Relaxed crystal structures

Ba4Sr2Gd2Co4O15 (Cc), relaxed in r2SCAN+U:
{"group": "Cc", "cell": {"a": 11.655, "b": 20.127, "c": 6.808, "beta": 91.02}, "sites": [["Ba", "4a", 0, 0.0856, 0], ["Ba", "4a", 0.0214, 0.4121, 0.4858], ["Ba", "4a", 0.2641, 0.3343, 0.1767], ["Ba", "4a", 0.2679, 0.1744, 0.4973], ["Sr", "4a", 0.2615, 0.0009, 0.1709], ["Sr", "4a", 0.4764, 0.2624, 0.8342], ["Gd", "4a", 0.0468, 0.2619, 0.8363], ["Gd", "4a", 0.2631, 0.4775, 0.8266], ["Co", "4a", 0.0008, 0.089, 0.5076], ["Co", "4a", 0.0269, 0.4141, 0.9934], ["Co", "4a", 0.2625, 0.334, 0.6412], ["Co", "4a", 0.2633, 0.175, 0.0042], ["O", "4a", 0.0352, 0.163, 0.6479], ["O", "4a", 0.1155, 0.0408, 0.4064], ["O", "4a", 0.1257, 0.4716, 0.127], ["O", "4a", 0.1316, 0.1947, 0.1294], ["O", "4a", 0.1382, 0.3789, 0.8239], ["O", "4a", 0.1407, 0.2932, 0.5108], ["O", "4a", 0.2569, 0.2502, 0.8334], ["O", "4a", 0.2639, 0.4195, 0.4926], ["O", "4a", 0.2776, 0.0919, 0.9043], ["O", "4a", 0.3817, 0.3791, 0.828], ["O", "4a", 0.3893, 0.2925, 0.4888], ["O", "4a", 0.3914, 0.4676, 0.131], ["O", "4a", 0.3932, 0.0471, 0.4194], ["O", "4a", 0.4001, 0.1961, 0.148], ["O", "4a", 0.4994, 0.1671, 0.6137]]}

Y3CoO6 (Cmc21), relaxed in r2SCAN+U:
{"group": "Cmc2_1", "cell": {"a": 8.851, "b": 11.069, "c": 5.413}, "sites": [["Y", "4a", 0, 0.1025, 0], ["Y", "8b", 0.1964, 0.3918, 0.0504], ["Co", "4a", 0, 0.3142, 0.579], ["O", "4a", 0, 0.2841, 0.2483], ["O", "4a", 0, 0.4589, 0.7486], ["O", "8b", 0.1567, 0.2368, 0.766], ["O", "8b", 0.1606, 0.017, 0.2767]]}

Sr4CoTaO8 (Cmmm), relaxed in r2SCAN+U:
{"group": "Cmmm", "cell": {"a": 5.462, "b": 12.661, "c": 5.445}, "sites": [["Sr", "4i", 0, 0.3514, 0], ["Sr", "4j", 0, 0.1443, 0.5], ["Co", "2a", 0, 0, 0], ["Ta", "2c", 0.5, 0, 0.5], ["O", "4i", 0, 0.1575, 0], ["O", "4j", 0, 0.3403, 0.5], ["O", "8o", 0.2468, 0, 0.247]]}

YCoW2O8 (P2), relaxed in r2SCAN+U:
{"group": "P2", "cell": {"a": 5.054, "b": 5.677, "c": 9.994, "beta": 95.08}, "sites": [["Y", "1a", 0, 0, 0], ["Y", "1d", 0.5, 0.4088, 0.5], ["Co", "1b", 0, 0.9807, 0.5], ["Co", "1c", 0.5, 0.3736, 0], ["W", "2e", -0.0035, 0.5311, 0.7603], ["W", "2e", 0.4993, 0.8922, 0.259], ["O", "2e", 0.1473, 0.315, 0.3557], ["O", "2e", 0.1499, 0.3408, 0.8891], ["O", "2e", 0.1904, 0.8223, 0.8424], ["O", "2e", 0.2263, 0.7789, 0.3702], ["O", "2e", 0.2819, 0.6307, 0.1352], ["O", "2e", 0.2881, 0.5972, 0.6556], ["O", "2e", 0.3328, 0.0869, 0.6073], ["O", "2e", 0.3758, 0.106, 0.1274]]}

YCoW2O8 (P1), relaxed in r2SCAN+U:
{"group": "P1", "cell": {"a": 5.049, "b": 5.672, "c": 9.996, "alpha": 89.82, "beta": 85.08, "gamma": 89.91}, "sites": [["Y", "1a", 0, 0, 0], ["Y", "1a", 0.4948, 0.5956, 0.5011], ["Co", "1a", 0.4979, 0.6158, 0.0018], ["Co", "1a", 0.9929, 0.0233, 0.5002], ["W", "1a", 0.4928, 0.1074, 0.7434], ["W", "1a", 0.4945, 0.1126, 0.2598], ["W", "1a", 0.9887, 0.4739, 0.2423], ["W", "1a", 0.9964, 0.4706, 0.762], ["O", "1a", 0.1422, 0.6852, 0.646], ["O", "1a", 0.1466, 0.6618, 0.1134], ["O", "1a", 0.1748, 0.1795, 0.1619], ["O", "1a", 0.2165, 0.2206, 0.6337], ["O", "1a", 0.2722, 0.3667, 0.8688], ["O", "1a", 0.2798, 0.4065, 0.3471], ["O", "1a", 0.3268, 0.9179, 0.3949], ["O", "1a", 0.3713, 0.8891, 0.8733], ["O", "1a", 0.6186, 0.9028, 0.1292], ["O", "1a", 0.6618, 0.9158, 0.6095], ["O", "1a", 0.7034, 0.3811, 0.1389], ["O", "1a", 0.704, 0.4051, 0.6582], ["O", "1a", 0.7657, 0.2274, 0.3726], ["O", "1a", 0.7976, 0.1818, 0.8472], ["O", "1a", 0.8444, 0.6635, 0.8898], ["O", "1a", 0.8473, 0.6918, 0.3576]]}
